Relaxed structures from a DFT study of an adatom of N on free-standing monolayer InSe

They can include metastable forms and reference structures, such as a clean host or a free molecule. Learned potentials proposed many of the starting structures, and made any amorphous part.

A slab (In72NSe72, charge +1), relaxed in r2SCAN+rVV10:
145
Lattice="24.0428 0 0 -12.0214 20.8217 0 0 0 21" pbc="T T F"
Se 3.993 2.303 7.84
Se 8.005 2.308 7.809
Se 12.012 2.312 7.798
Se 16.022 2.317 7.825
Se 20.018 2.38 7.76
Se -2.003 5.788 7.841
Se 1.992 5.77 7.818
Se 5.999 5.771 7.806
Se 10.01 5.777 7.791
Se 14.02 5.789 7.783
Se 18.026 5.824 7.789
Se 3.991 9.234 7.803
Se 8.009 9.242 7.792
Se 12.026 9.25 7.784
Se -3.996 9.267 7.809
Se 0.004 9.257 7.817
Se 16.035 9.273 7.787
Se -5.994 12.732 7.811
Se -1.988 12.732 7.814
Se 2.013 12.73 7.82
Se 5.985 12.693 7.781
Se 10.031 12.718 7.813
Se 14.043 12.723 7.796
Se -7.995 16.191 7.833
Se -3.99 16.198 7.819
Se 0.017 16.199 7.819
Se 7.963 16.15 7.8
Se 12.064 16.173 7.804
Se -10.001 19.648 7.834
Se -6.006 19.661 7.822
Se -2.002 19.662 7.814
Se 1.993 19.666 7.812
Se 5.967 19.659 7.782
Se -0.02 2.314 7.872
Se 4.03 16.208 7.87
Se 9.959 19.652 8.028
In 9.994 17.212 9.034
In 8.026 0.001 9.091
In 12.016 0.008 9.088
In 15.998 0.002 9.097
In 19.892 0.1 9.054
In 2.012 3.484 9.119
In 6.016 3.469 9.093
In 10.013 3.47 9.077
In 14.003 3.485 9.073
In 18.01 3.524 9.067
In 21.997 3.485 9.115
In 4.003 6.93 9.086
In 8.01 6.929 9.072
In 12.014 6.936 9.063
In -4.018 6.963 9.09
In 0.007 6.954 9.101
In 16.01 6.963 9.061
In -6.005 10.415 9.082
In -1.995 10.422 9.092
In 2.008 10.415 9.092
In 5.999 10.384 9.069
In 10.019 10.383 9.066
In 14.025 10.403 9.065
In 7.984 13.812 9.066
In 12.046 13.846 9.089
In -7.998 13.864 9.092
In -3.989 13.883 9.093
In 0.011 13.887 9.097
In 4.017 13.868 9.106
In -9.991 17.331 9.103
In -5.982 17.349 9.102
In -1.985 17.353 9.097
In 2 17.364 9.112
In 6.025 17.38 9.129
In -11.988 20.816 9.074
In -7.985 20.819 9.112
In 19.637 0.389 11.794
In 12.01 6.934 11.849
In 15.99 6.992 11.844
In 10.023 10.365 11.85
In 7.957 13.722 11.847
In 10.079 16.758 11.815
In 4.099 -0.001 11.902
In 8.048 0.003 11.876
In 12.02 0.011 11.874
In 15.976 0.014 11.892
In 0.359 0.121 11.858
In 2.028 3.515 11.905
In 6.023 3.472 11.879
In 10.014 3.472 11.863
In 13.99 3.495 11.856
In 21.998 3.508 11.903
In 17.951 3.621 11.859
In 4.006 6.932 11.872
In 8.012 6.925 11.858
In -4.017 6.978 11.877
In 0.012 6.97 11.884
In -6.003 10.418 11.868
In -1.991 10.429 11.876
In 2.014 10.426 11.879
In 5.99 10.358 11.855
In 14.028 10.392 11.851
In 12.083 13.79 11.882
In -7.986 13.858 11.878
In -3.981 13.883 11.878
In 0.019 13.892 11.882
In 4.032 13.892 11.891
In -9.958 17.324 11.886
In -5.963 17.345 11.886
In -1.969 17.352 11.884
In 2.035 17.362 11.895
In 6.153 17.431 11.916
N 9.221 18.646 12.085
Se 9.907 20.116 12.692
Se 12.013 2.323 13.148
Se 16.007 2.354 13.123
Se 10.015 5.782 13.138
Se 14.016 5.802 13.134
Se 8.012 9.236 13.132
Se 12.028 9.24 13.134
Se 16.027 9.278 13.146
Se 10.03 12.684 13.122
Se 4.082 16.233 13.12
Se -0.006 2.347 13.183
Se 4.014 2.313 13.167
Se 8.019 2.313 13.154
Se 19.929 2.542 13.24
Se -2.002 5.821 13.153
Se 2.003 5.803 13.182
Se 6.011 5.781 13.15
Se 17.987 5.889 13.16
Se 3.997 9.231 13.155
Se -3.997 9.28 13.154
Se 0.01 9.276 13.16
Se 5.979 12.641 13.174
Se -5.984 12.724 13.155
Se -1.982 12.735 13.16
Se 2.022 12.739 13.158
Se 14.069 12.681 13.17
Se 7.98 15.992 13.189
Se 12.138 16.113 13.219
Se -7.97 16.176 13.158
Se -3.971 16.191 13.163
Se 0.032 16.2 13.166
Se -9.912 19.623 13.227
Se -5.957 19.653 13.179
Se -1.986 19.666 13.16
Se 1.986 19.676 13.178
Se 5.988 19.739 13.213

A slab (In72NSe72, charge +1), relaxed in HSE06:
145
Lattice="24.2335 0 0 -12.1167 20.9868 0 0 0 21" pbc="T T F"
Se -0.001 2.582 7.615
Se -10.055 19.745 7.833
Se 10.053 19.744 7.831
Se -2.035 5.922 7.93
Se 2.034 5.921 7.93
Se 4.034 2.328 7.985
Se 8.072 2.317 8.038
Se 16.16 2.317 8.038
Se 20.199 2.329 7.984
Se 6.059 5.824 7.998
Se 10.096 5.802 8.034
Se 14.136 5.803 8.034
Se 18.174 5.825 7.998
Se 8.074 9.311 8.016
Se 12.116 9.295 8.022
Se 16.159 9.311 8.015
Se -4.049 9.372 7.99
Se -0.001 9.404 7.975
Se 4.048 9.372 7.991
Se -6.068 12.845 8.026
Se 6.066 12.845 8.026
Se 10.092 12.794 8.012
Se 14.14 12.794 8.012
Se -2.027 12.873 8.023
Se 2.026 12.873 8.023
Se -8.106 16.324 8.042
Se -4.052 16.347 8.037
Se 4.051 16.347 8.037
Se 8.104 16.323 8.042
Se 12.116 16.289 8.045
Se -0.001 16.358 8.046
Se 12.116 2.316 8.063
Se -6.097 19.826 8.08
Se -2.036 19.836 8.076
Se 2.034 19.836 8.075
Se 6.095 19.826 8.078
In -0.002 0.155 8.575
In -1.99 3.568 9.106
In 1.989 3.567 9.106
In -4.058 7.04 9.229
In 4.056 7.04 9.229
In -0.001 7.065 9.189
In -8.171 20.984 9.218
In 8.169 20.984 9.216
In 8.055 0.005 9.32
In 16.177 0.005 9.319
In 6.055 3.504 9.261
In 10.091 3.483 9.304
In 14.141 3.483 9.304
In 18.177 3.504 9.261
In 8.077 6.982 9.272
In 12.116 6.969 9.286
In 16.155 6.982 9.272
In -2.029 10.534 9.253
In 2.028 10.534 9.253
In 6.069 10.506 9.267
In 10.097 10.461 9.272
In 14.135 10.461 9.272
In 18.163 10.506 9.267
In 12.116 13.927 9.27
In -4.052 14.013 9.288
In -0.001 14.021 9.286
In 4.051 14.013 9.288
In 8.095 13.977 9.283
In 16.137 13.977 9.283
In -6.079 17.472 9.299
In -2.03 17.495 9.309
In 2.029 17.495 9.309
In 6.078 17.472 9.298
In 10.124 17.488 9.287
In 14.108 17.488 9.287
In -0.001 20.982 9.33
In -0.003 0.638 11.307
In -2.012 3.608 11.929
In 2.011 3.607 11.93
In 3.795 0.002 12.04
In 20.437 0.003 12.037
In -4.055 7.036 12.027
In 4.054 7.036 12.027
In -0.001 7.068 11.987
In 7.992 0.001 12.119
In 16.241 0.001 12.118
In 6.033 3.488 12.06
In 10.082 3.472 12.106
In 14.151 3.472 12.106
In 18.2 3.488 12.059
In 8.068 6.968 12.073
In 12.116 6.956 12.086
In 16.164 6.968 12.073
In 10.092 10.438 12.073
In 14.14 10.438 12.073
In -2.027 10.529 12.053
In 2.026 10.529 12.053
In 6.063 10.491 12.067
In 18.169 10.492 12.067
In 8.09 13.946 12.084
In 12.116 13.871 12.065
In 16.142 13.946 12.084
In -4.055 14.012 12.09
In 0 14.019 12.086
In 4.054 14.012 12.089
In 10.124 17.388 12.096
In 14.109 17.388 12.097
In -6.105 17.467 12.092
In -2.037 17.497 12.108
In 2.036 17.497 12.108
In 6.104 17.468 12.091
In 0 20.977 12.132
N 12.118 19.764 12.328
Se 3.929 2.348 13.245
Se 20.304 2.347 13.244
Se -0.001 2.394 13.194
Se -2.006 5.873 13.242
Se 2.004 5.872 13.242
Se 6.021 5.817 13.31
Se 10.082 5.809 13.342
Se 14.15 5.809 13.342
Se 18.211 5.816 13.309
Se -4.033 9.34 13.312
Se 4.032 9.34 13.312
Se 8.062 9.296 13.327
Se 12.116 9.288 13.333
Se 16.17 9.296 13.327
Se -0.001 9.358 13.293
Se -6.062 12.814 13.337
Se -2.026 12.848 13.329
Se 2.025 12.848 13.329
Se 6.06 12.814 13.337
Se 10.092 12.76 13.341
Se 14.14 12.76 13.341
Se 12.116 16.192 13.329
Se -6.273 19.841 13.284
Se 6.273 19.842 13.283
Se 8.025 2.332 13.357
Se 12.116 2.328 13.366
Se 16.208 2.332 13.357
Se -8.094 16.274 13.359
Se -4.071 16.345 13.357
Se 0 16.346 13.354
Se 4.07 16.345 13.356
Se 8.093 16.275 13.358
Se -10.508 19.702 13.385
Se 10.509 19.702 13.384
Se -2.075 19.832 13.358
Se 2.074 19.832 13.358

A slab (In72NSe72, net moment 1 μB), relaxed in HSE06:
145
Lattice="24.2335 0 0 -12.1167 20.9868 0 0 0 21" pbc="T T F"
Se -0.021 2.338 7.528
Se 4.019 2.33 7.541
Se 8.061 2.335 7.527
Se 12.101 2.34 7.527
Se 16.14 2.347 7.534
Se 6.044 5.83 7.542
Se 10.079 5.837 7.525
Se 14.124 5.842 7.518
Se 18.177 5.841 7.527
Se -4.019 9.323 7.54
Se 0.017 9.328 7.546
Se 8.069 9.333 7.54
Se 12.11 9.335 7.516
Se 16.168 9.334 7.509
Se -6.029 12.82 7.522
Se -1.989 12.826 7.539
Se 10.097 12.833 7.537
Se 14.159 12.819 7.507
Se -8.047 16.312 7.519
Se -4.006 16.319 7.525
Se 12.151 16.306 7.497
Se -10.073 19.795 7.491
Se -6.046 19.815 7.515
Se -2.013 19.822 7.526
Se 2.027 19.829 7.544
Se 20.18 2.312 7.624
Se -2.018 5.823 7.556
Se 2.014 5.817 7.56
Se 4.045 9.327 7.559
Se 2.047 12.836 7.555
Se 6.073 12.838 7.562
Se 0.035 16.331 7.551
Se 4.077 16.35 7.581
Se 8.088 16.338 7.569
Se 10.06 19.824 7.596
Se 6.094 19.863 7.658
In -12.084 20.978 8.74
In 8.08 0.001 8.775
In 12.114 0.009 8.784
In 16.132 0.033 8.818
In -2.019 3.5 8.825
In 1.996 3.48 8.81
In 6.042 3.495 8.79
In 10.079 3.505 8.779
In 14.115 3.515 8.779
In 18.142 3.524 8.801
In -4.039 6.995 8.8
In 0.001 6.998 8.805
In 4.031 6.992 8.809
In 8.064 7 8.79
In 12.102 7.005 8.772
In 16.147 7.007 8.767
In -6.047 10.49 8.778
In -2.002 10.495 8.795
In 2.03 10.502 8.806
In 6.061 10.503 8.809
In 10.096 10.498 8.783
In 14.142 10.489 8.761
In -8.055 13.979 8.769
In -4.014 13.989 8.782
In 0.023 13.997 8.802
In 4.059 14.007 8.819
In 8.093 14.002 8.819
In 12.14 13.981 8.764
In -10.074 17.472 8.769
In -6.031 17.484 8.77
In -1.997 17.493 8.788
In 2.043 17.506 8.817
In 10.146 17.457 8.789
In -8.072 20.971 8.769
In 20.229 0.014 8.943
In 6.089 17.504 8.859
In 12.144 20.853 11.521
In 8.073 0.001 11.574
In 12.087 0.013 11.583
In 16.064 0.055 11.609
In 1.95 3.423 11.613
In 6.028 3.491 11.589
In 10.066 3.508 11.578
In 14.091 3.529 11.578
In 22.189 3.5 11.624
In 18.082 3.601 11.593
In -4.042 7.001 11.6
In 0 6.997 11.602
In 4.019 6.976 11.609
In 8.058 6.999 11.59
In 12.092 7.01 11.57
In 16.126 7.033 11.565
In -6.045 10.49 11.577
In -2 10.496 11.594
In 2.032 10.503 11.605
In 6.065 10.511 11.609
In 10.092 10.498 11.581
In 14.144 10.481 11.559
In 12.168 13.935 11.564
In -8.044 13.968 11.568
In -4.01 13.988 11.581
In 0.027 13.997 11.6
In 4.067 14.016 11.618
In 8.118 14.048 11.62
In -10.033 17.445 11.576
In 10.32 17.411 11.583
In -6.016 17.481 11.568
In -1.993 17.493 11.587
In 2.049 17.509 11.618
In -8.068 20.961 11.568
In 6.12 17.541 11.656
In 20.049 0.192 11.76
N 10.705 19.423 12.283
Se -0.08 2.19 12.834
Se 4.015 2.301 12.835
Se 8.056 2.33 12.833
Se 12.084 2.348 12.833
Se 1.995 5.78 12.846
Se 10.082 5.837 12.834
Se 14.113 5.86 12.826
Se -4.026 9.336 12.842
Se 8.082 9.329 12.848
Se 12.118 9.336 12.825
Se 16.156 9.346 12.833
Se -6.027 12.817 12.832
Se -1.995 12.828 12.846
Se 10.128 12.825 12.837
Se 14.18 12.791 12.828
Se -8.015 16.295 12.826
Se -4.007 16.318 12.836
Se -10.059 19.774 12.829
Se -6.048 19.808 12.828
Se -2.034 19.825 12.84
Se 16.098 2.387 12.86
Se 20.087 2.538 12.921
Se -2.017 5.841 12.86
Se 6.047 5.819 12.851
Se 18.131 5.91 12.857
Se 0.014 9.33 12.856
Se 4.044 9.321 12.853
Se 2.045 12.836 12.86
Se 6.094 12.853 12.859
Se 12.255 16.213 12.879
Se 0.023 16.331 12.851
Se 4.079 16.349 12.872
Se 8.197 16.402 12.851
Se 1.965 19.842 12.871
Se 5.927 19.879 12.901
Se 9.477 19.924 13.509

A slab (In72NSe72, charge -1), relaxed in r2SCAN+rVV10:
145
Lattice="24.0428 0 0 -12.0214 20.8217 0 0 0 21" pbc="T T F"
Se 11.999 2.318 7.439
Se 16.013 2.32 7.437
Se 14.004 5.795 7.436
Se 18.017 5.793 7.437
Se -4.003 9.255 7.434
Se 16.011 9.27 7.441
Se -6.003 12.726 7.442
Se -2.001 19.654 7.441
Se 2.005 19.658 7.434
Se 3.974 2.288 7.548
Se 7.984 2.312 7.479
Se 20.025 2.317 7.469
Se 1.995 5.74 7.524
Se -2.001 5.776 7.465
Se 5.996 5.762 7.498
Se 9.998 5.786 7.461
Se 0.01 9.231 7.477
Se 4.011 9.236 7.481
Se 8.012 9.253 7.48
Se 12.008 9.267 7.462
Se -1.99 12.714 7.456
Se 2.02 12.713 7.467
Se 6.027 12.727 7.482
Se 10.028 12.745 7.501
Se 14.009 12.75 7.482
Se -8.013 16.211 7.512
Se -4.001 16.19 7.475
Se 0.015 16.185 7.456
Se 4.032 16.194 7.478
Se 8.047 16.22 7.526
Se -6.024 19.653 7.507
Se 6.019 19.664 7.466
Se 12.026 16.233 7.551
Se -0.013 2.237 7.655
Se -10.052 19.684 7.695
Se 10.076 19.711 7.657
In 12.023 -0.002 8.706
In 16.025 0.003 8.713
In 9.997 3.467 8.731
In 14.007 3.477 8.708
In 18.017 3.478 8.721
In 12.005 6.948 8.726
In 20.029 6.941 8.713
In 16.012 6.951 8.708
In -6.011 10.41 8.707
In -2.001 10.398 8.729
In 2.009 10.399 8.749
In 14.015 10.428 8.733
In -8.002 13.881 8.74
In -3.999 13.869 8.733
In 0.012 13.872 8.733
In 4.018 13.879 8.749
In -1.99 17.348 8.732
In 2.015 17.353 8.728
In -4.002 20.808 8.736
In 20.01 0.023 8.791
In 5.981 3.448 8.793
In 22.004 3.479 8.789
In -0.009 6.919 8.772
In 3.996 6.923 8.773
In 7.998 6.935 8.753
In 6.009 10.41 8.753
In 10.013 10.423 8.755
In 8.021 13.896 8.775
In 12.024 13.915 8.796
In -5.998 17.344 8.785
In 6.024 17.367 8.773
In 1.992 3.446 8.863
In -10 17.328 8.893
In 10.031 17.37 8.865
In -7.984 20.816 8.891
In -12.007 20.812 9.115
In 12.038 0 11.488
In 15.993 0.009 11.495
In 9.994 3.469 11.515
In 13.998 3.483 11.491
In 17.995 3.49 11.504
In 7.994 6.929 11.537
In 12.002 6.949 11.51
In 16.002 6.956 11.491
In 20.007 6.968 11.495
In -1.999 10.394 11.514
In 2.011 10.4 11.533
In 6.009 10.408 11.537
In 10.014 10.428 11.539
In 14.011 10.43 11.517
In 18.037 10.397 11.49
In -7.966 13.832 11.518
In -3.981 13.849 11.518
In 0.019 13.868 11.517
In 4.018 13.877 11.533
In -1.963 17.343 11.517
In 2.02 17.353 11.513
In -3.937 20.802 11.515
In 19.938 0.027 11.565
In 1.952 3.436 11.649
In 5.955 3.417 11.579
In 21.963 3.543 11.563
In -0.015 6.926 11.559
In 3.997 6.926 11.556
In 8.018 13.893 11.559
In 12.035 13.95 11.582
In -5.94 17.31 11.572
In 6.015 17.368 11.56
In 10.018 17.407 11.649
In -9.879 17.336 11.689
In -7.924 20.699 11.688
In 23.976 0.043 11.946
Se 8.02 2.293 12.803
Se 12.011 2.313 12.77
Se 15.988 2.326 12.769
Se 19.957 2.358 12.824
Se 1.998 5.806 12.849
Se 6.005 5.765 12.821
Se 10.013 5.781 12.796
Se 14.008 5.792 12.774
Se 17.998 5.811 12.769
Se -2.07 5.865 12.828
Se 8.014 9.25 12.807
Se -4.017 9.264 12.786
Se 0.002 9.258 12.804
Se 4.012 9.253 12.816
Se 12.019 9.255 12.797
Se 16.021 9.262 12.771
Se -5.968 12.672 12.797
Se -1.975 12.701 12.791
Se 2.015 12.715 12.802
Se 6.011 12.716 12.817
Se 10.026 12.732 12.823
Se 14.042 12.727 12.805
Se -3.921 16.144 12.808
Se 0.034 16.178 12.791
Se 4.003 16.188 12.804
Se -1.934 19.652 12.795
Se 1.993 19.666 12.785
Se 5.91 19.678 12.828
Se 3.981 2.271 12.888
Se -0.138 2.52 12.937
Se -7.862 16.058 12.871
Se 7.989 16.184 12.852
Se 12.038 16.231 12.892
Se -5.808 19.599 12.872
Se 9.777 19.677 12.937
Se -9.505 19.369 13.338
N -10.999 20.263 13.566

A slab (In72NSe72, charge -1), relaxed in r2SCAN+rVV10:
145
Lattice="24.0428 0 0 -12.0214 20.8217 0 0 0 21" pbc="T T F"
Se 11.999 2.322 7.442
Se 16.013 2.324 7.438
Se 14.005 5.799 7.437
Se 18.02 5.796 7.44
Se -4.001 9.259 7.438
Se 16.014 9.273 7.442
Se -6.001 12.73 7.444
Se -2.001 19.659 7.445
Se 2.005 19.662 7.436
Se 7.983 2.316 7.485
Se 20.027 2.322 7.472
Se 1.996 5.743 7.532
Se -1.999 5.78 7.47
Se 5.996 5.765 7.504
Se 9.998 5.79 7.463
Se 0.012 9.233 7.483
Se 4.011 9.238 7.487
Se 8.013 9.256 7.483
Se 12.009 9.271 7.462
Se -1.988 12.717 7.461
Se 2.021 12.716 7.471
Se 6.028 12.73 7.484
Se 10.03 12.749 7.501
Se 14.011 12.753 7.482
Se -8.013 16.216 7.515
Se -4.001 16.193 7.479
Se 0.015 16.189 7.46
Se 4.032 16.198 7.48
Se 8.047 16.224 7.526
Se -6.025 19.657 7.516
Se 6.019 19.668 7.467
Se 3.975 2.292 7.556
Se 12.028 16.238 7.555
Se -0.013 2.244 7.661
Se -10.05 19.689 7.699
Se 10.074 19.713 7.653
In 12.023 0.002 8.709
In 16.025 0.008 8.714
In 9.997 3.472 8.735
In 14.007 3.48 8.709
In 18.018 3.481 8.723
In 20.03 6.944 8.717
In 12.006 6.952 8.727
In 16.014 6.954 8.71
In -6.009 10.414 8.71
In -1.999 10.401 8.734
In 14.017 10.432 8.734
In -8.001 13.885 8.741
In -3.998 13.873 8.737
In 0.014 13.877 8.738
In -1.99 17.352 8.736
In 2.016 17.357 8.731
In -4.001 20.813 8.743
In 20.011 0.027 8.791
In 5.982 3.453 8.8
In 22.004 3.484 8.796
In -0.007 6.922 8.778
In 3.996 6.927 8.78
In 7.999 6.939 8.757
In 2.01 10.403 8.754
In 6.01 10.413 8.756
In 10.014 10.428 8.755
In 4.019 13.883 8.751
In 8.023 13.899 8.775
In 12.025 13.918 8.797
In -5.998 17.347 8.789
In 6.025 17.371 8.773
In 4.037 -0.001 8.9
In 1.993 3.449 8.872
In -9.998 17.334 8.898
In 10.031 17.375 8.865
In -12.011 20.815 9.113
In 12.038 0.004 11.491
In 15.993 0.013 11.497
In 9.993 3.473 11.519
In 13.998 3.487 11.492
In 17.996 3.493 11.506
In 7.995 6.933 11.542
In 12.003 6.953 11.511
In 16.004 6.958 11.493
In 20.01 6.97 11.5
In -6.003 10.399 11.493
In -1.997 10.397 11.519
In 2.012 10.404 11.538
In 6.01 10.412 11.54
In 10.016 10.432 11.539
In 14.014 10.432 11.518
In -7.964 13.832 11.519
In -3.979 13.851 11.522
In 0.021 13.872 11.522
In 4.019 13.88 11.535
In -1.963 17.347 11.522
In 2.02 17.357 11.516
In -3.937 20.806 11.521
In 19.937 0.03 11.565
In 5.955 3.422 11.586
In 21.969 3.545 11.57
In -0.013 6.928 11.566
In 3.997 6.93 11.564
In 8.02 13.896 11.559
In 12.037 13.953 11.583
In -5.938 17.313 11.576
In 6.016 17.372 11.56
In 1.952 3.437 11.657
In -9.874 17.337 11.694
In 10.019 17.411 11.65
In -7.926 20.703 11.696
In 23.974 0.038 11.942
Se 8.02 2.298 12.809
Se 12.011 2.317 12.772
Se 15.988 2.33 12.77
Se 19.958 2.36 12.825
Se 6.007 5.771 12.827
Se 10.015 5.786 12.799
Se 14.009 5.795 12.775
Se 18 5.813 12.772
Se -2.068 5.867 12.835
Se -4.015 9.266 12.79
Se 0.004 9.261 12.81
Se 4.013 9.257 12.822
Se 8.016 9.255 12.809
Se 12.02 9.259 12.797
Se 16.023 9.264 12.772
Se -5.966 12.674 12.8
Se -1.973 12.705 12.796
Se 2.017 12.72 12.807
Se 6.013 12.721 12.819
Se 10.028 12.736 12.824
Se 14.044 12.73 12.806
Se -3.92 16.147 12.812
Se 0.034 16.183 12.795
Se 4.004 16.192 12.806
Se -1.933 19.656 12.8
Se 1.993 19.67 12.787
Se 5.91 19.682 12.829
Se 3.982 2.275 12.896
Se -0.135 2.513 12.944
Se 1.999 5.808 12.856
Se -7.859 16.057 12.874
Se 7.99 16.187 12.851
Se 12.04 16.236 12.892
Se -5.809 19.602 12.877
Se 9.775 19.68 12.939
Se -9.505 19.369 13.344
N -11.008 20.25 13.564

A slab (In72NSe72, charge -2, net moment 1 μB), relaxed in r2SCAN+rVV10:
145
Lattice="24.0428 0 0 -12.0214 20.8217 0 0 0 21" pbc="T T F"
Se -7.97 16.209 7.038
Se 11.977 16.212 7.044
Se 8.013 2.308 7.132
Se 12.023 2.318 7.124
Se 16.035 2.319 7.127
Se 20.049 2.31 7.147
Se 6.005 5.763 7.144
Se 10.019 5.786 7.133
Se 14.029 5.793 7.124
Se 18.038 5.784 7.139
Se -4.005 9.241 7.138
Se 0.002 9.222 7.147
Se 4.003 9.224 7.144
Se 8.015 9.247 7.129
Se 12.026 9.266 7.12
Se 16.029 9.265 7.124
Se -6.009 12.724 7.126
Se -1.997 12.706 7.124
Se 2.001 12.705 7.133
Se 6.001 12.708 7.119
Se 10.018 12.728 7.123
Se 14.025 12.755 7.119
Se -4 16.195 7.131
Se -0.002 16.186 7.132
Se 4.003 16.186 7.131
Se 8.004 16.195 7.129
Se -2.011 19.662 7.132
Se 2.002 19.659 7.116
Se 6.013 19.66 7.127
Se 2.004 5.739 7.165
Se -1.994 5.751 7.164
Se -6.062 19.683 7.222
Se 10.073 19.684 7.235
Se 0.014 2.224 7.271
Se 3.997 2.234 7.273
Se -10.04 19.676 7.315
In 6.003 3.443 8.443
In 10.006 3.463 8.403
In 14.029 3.475 8.395
In 18.052 3.461 8.411
In -3.991 6.925 8.42
In 0.012 6.903 8.437
In 3.999 6.903 8.43
In 8.002 6.931 8.407
In 12.023 6.956 8.396
In 16.034 6.954 8.4
In -6.008 10.423 8.404
In -1.999 10.396 8.407
In 2.003 10.389 8.412
In 6.007 10.398 8.401
In 10.019 10.426 8.398
In 14.027 10.452 8.389
In -4.006 13.882 8.394
In -0.003 13.87 8.403
In 4.008 13.87 8.401
In 8.011 13.883 8.39
In -8.012 13.958 8.377
In 12.019 13.961 8.379
In -6.036 17.338 8.419
In -2.012 17.349 8.41
In 2.002 17.348 8.4
In 6.016 17.348 8.408
In 10.038 17.34 8.425
In -4.029 20.815 8.42
In -0.005 20.819 8.392
In 4.012 20.817 8.392
In 8.032 20.808 8.421
In -1.977 3.429 8.464
In 1.997 3.432 8.502
In 14.026 17.25 8.496
In -8.063 20.755 8.698
In 12.048 20.768 8.767
In 8.028 0.006 11.198
In 12.029 -0.001 11.175
In -1.95 3.398 11.245
In 5.991 3.437 11.219
In 10.011 3.472 11.188
In 14.03 3.481 11.178
In 18.052 3.467 11.195
In -3.991 6.931 11.204
In 0.012 6.9 11.223
In 4 6.902 11.217
In 8.008 6.944 11.191
In 12.027 6.968 11.179
In 16.033 6.964 11.184
In -2.001 10.396 11.191
In 2.002 10.39 11.197
In 6.008 10.397 11.185
In -6.019 10.451 11.187
In 10.03 10.453 11.18
In 14.027 10.475 11.172
In -4.007 13.876 11.178
In -0.005 13.87 11.188
In 4.007 13.869 11.186
In 8.008 13.872 11.173
In -8.048 14.039 11.166
In 12.05 14.039 11.168
In -6.02 17.343 11.214
In 2 17.348 11.184
In 6.011 17.349 11.194
In 10.007 17.343 11.22
In -2.012 17.352 11.195
In 3.999 20.818 11.174
In 8.003 20.811 11.197
In 1.998 3.402 11.282
In -10.042 17.903 11.269
In -8.189 20.5 11.558
In 12.205 20.457 11.651
Se 12.032 2.319 12.448
Se 16.024 2.316 12.45
Se 12.035 9.283 12.447
Se -6.044 12.771 12.43
Se 10.047 12.769 12.428
Se 14.025 12.788 12.423
Se 0.004 2.261 12.539
Se 4.039 2.277 12.489
Se 8.04 2.32 12.485
Se 20.019 2.305 12.49
Se -2.008 5.766 12.485
Se 2.01 5.773 12.514
Se 6.029 5.785 12.481
Se 10.032 5.798 12.452
Se 14.027 5.799 12.451
Se 18.023 5.793 12.462
Se -0.002 9.24 12.471
Se 4.01 9.241 12.466
Se -4.02 9.263 12.459
Se 8.031 9.269 12.453
Se 16.017 9.282 12.45
Se -2.003 12.709 12.461
Se 2.001 12.712 12.459
Se 6.004 12.706 12.458
Se -3.987 16.165 12.467
Se 0.003 16.184 12.457
Se 3.994 16.181 12.456
Se 7.978 16.153 12.468
Se -8.085 16.316 12.453
Se 12.071 16.308 12.464
Se -5.852 19.605 12.544
Se -1.964 19.666 12.463
Se 2.001 19.662 12.456
Se 5.964 19.66 12.464
Se 9.833 19.586 12.561
N -11.094 20.083 13.648
Se -9.375 20.033 13.962
